Relaxed structures from a DFT study of interstitial W in SiC (P63mc); 4H polytype

They can include metastable forms, forms that only their symmetry keeps from distorting, and reference structures, such as a clean host or a free molecule. Many lattices were held, and may come from another functional. Learned potentials proposed many of the starting structures, and made any amorphous part.

A supercell with the defect (80 C, 80 Si and 1 W atoms, charge +3, net moment 3 μB), relaxed in HSE06:
161
Lattice="-6.1558 10.6622 0 7.6948 -2.6655 -10.0772 -12.3116 -5.3311 0" pbc="T T T"
Si -3.076 -5.328 -10.076
Si -4.618 -2.666 -10.074
Si -6.151 0 -10.076
Si -3.077 -0.001 -10.076
C 4.491 -2.598 -8.256
C 1.535 2.523 -8.255
C -7.563 2.742 -8.252
C -6.159 -5.332 -8.186
C -3.074 -5.332 -8.185
C -7.698 -2.667 -8.187
C -4.619 -2.665 -8.187
C -1.549 -2.671 -8.191
C 1.517 -2.657 -8.197
C -9.235 0 -8.164
C -6.152 0.005 -8.186
C -3.077 -0.001 -8.19
C -0.012 -0.024 -8.194
C 3.067 -0.005 -8.2
C -10.774 2.664 -8.164
C -4.587 2.674 -8.194
C -1.53 2.664 -8.188
C -3.075 5.337 -8.19
C 0.001 5.332 -8.165
C -6.137 5.353 -8.195
Si -9.01 1.906 -7.701
Si 1.535 4.189 -7.703
Si -0.221 7.232 -7.706
Si -6.151 -3.55 -7.556
Si -3.081 -3.548 -7.556
Si -0.01 -3.541 -7.56
Si -4.609 -0.892 -7.557
Si -1.549 -0.902 -7.559
Si 1.528 -0.892 -7.558
Si 4.593 -0.847 -7.56
Si -0.033 1.723 -7.558
Si 3.102 1.737 -7.559
Si -6.091 1.777 -7.559
Si -3.068 1.77 -7.559
Si -4.614 4.447 -7.559
Si -7.664 4.5 -7.559
Si -3.141 7.106 -7.56
Si -4.616 -6.187 -7.543
Si -7.665 -0.904 -7.545
Si -1.568 4.425 -7.543
W -10.773 0.889 -6.661
C -7.7 -6.214 -5.667
C -9.232 -3.56 -5.667
C -6.154 -3.553 -5.664
C -3.078 -3.549 -5.663
C -7.668 -0.903 -5.662
C -4.612 -0.891 -5.664
C -1.541 -0.892 -5.664
C 1.535 -0.889 -5.663
C -6.144 1.779 -5.671
C -3.077 1.77 -5.666
C -0.005 1.766 -5.666
C -4.622 4.445 -5.666
C -1.569 4.425 -5.656
C -10.772 4.475 -5.659
C -7.689 4.453 -5.668
C -6.16 7.112 -5.664
C -3.091 7.109 -5.667
C -10.773 -0.961 -5.645
C -12.375 1.814 -5.646
C -9.171 1.814 -5.646
Si -6.166 -5.314 -5.033
Si -7.685 -2.682 -5.034
Si -4.613 -2.663 -5.038
Si -1.54 -2.662 -5.04
Si -9.134 -0.056 -4.954
Si -6.129 0.003 -5.037
Si -3.074 -0.005 -5.04
Si -0.006 -0.014 -5.038
Si 3.068 -0.005 -5.033
Si -1.548 2.641 -5.03
Si 1.537 2.605 -5.019
Si -7.64 2.698 -5.025
Si -4.603 2.671 -5.043
Si -10.771 2.781 -4.953
Si -6.149 5.344 -5.038
Si -3.103 5.336 -5.031
Si -0.101 5.272 -4.951
Si -9.218 5.354 -5.032
Si -4.631 8.002 -5.037
Si -1.592 8.025 -5.02
C -7.694 -2.663 -3.154
C -4.617 -2.666 -3.151
C -6.157 0.001 -3.157
C -7.693 2.666 -3.153
C -4.612 2.668 -3.161
C -12.308 5.331 -3.153
C -9.232 -5.33 -3.144
C -10.774 -2.672 -3.143
C -12.315 -0.002 -3.118
C -9.234 -0.003 -3.122
C -3.079 -0.001 -3.149
C -0.001 -0.003 -3.147
C -13.856 2.667 -3.143
C -10.773 2.668 -3.12
C -1.538 2.662 -3.146
C -9.23 5.332 -3.148
C -6.155 5.331 -3.148
C -3.079 5.333 -3.146
C -7.695 7.996 -3.149
C -4.619 7.997 -3.146
Si -10.775 -4.451 -2.518
Si -7.684 -4.436 -2.53
Si -12.314 -1.796 -2.502
Si -9.229 -1.796 -2.505
Si -6.15 -1.775 -2.523
Si -3.078 -1.779 -2.529
Si -13.868 0.896 -2.502
Si -10.772 0.888 -2.501
Si -7.678 0.894 -2.51
Si -4.62 0.894 -2.538
Si -1.539 0.885 -2.524
Si -15.396 3.557 -2.518
Si -12.324 3.567 -2.504
Si -9.217 3.566 -2.506
Si -6.146 3.55 -2.534
Si -3.078 3.553 -2.52
Si -10.768 6.224 -2.521
Si -7.693 6.224 -2.525
Si -4.617 6.222 -2.523
Si -6.158 8.884 -2.53
C -4.636 0.898 -0.652
C -10.769 -4.444 -0.617
C -12.311 -1.78 -0.616
C -9.233 -1.781 -0.619
C -6.15 -1.772 -0.629
C -13.852 0.891 -0.616
C -10.774 0.888 -0.621
C -7.701 0.885 -0.626
C -1.54 0.888 -0.619
C -6.159 3.532 -0.649
C -15.388 3.558 -0.616
C -12.311 3.557 -0.619
C -9.231 3.554 -0.62
C -3.078 3.553 -0.624
C -13.825 6.234 -0.645
C -10.763 6.222 -0.626
C -7.691 6.219 -0.621
C -4.617 6.218 -0.619
C -9.232 8.886 -0.623
C -6.155 8.885 -0.621
Si -3.112 0.016 -0.071
Si -6.158 5.293 -0.068
Si -15.353 5.352 -0.065
Si -7.685 -2.657 -0.008
Si -9.238 -0.003 0
Si -6.164 0.001 -0.011
Si -0.001 -0.005 -0.028
Si -7.7 2.655 -0.006
Si -4.62 2.663 -0.017
Si -1.541 2.668 -0.003
Si -12.298 5.335 -0.007
Si -9.235 5.329 -0.004
Si -3.076 5.327 -0.003
Si -10.776 7.996 -0.008
Si -7.693 7.998 -0.032
Si -4.62 7.998 -0.028
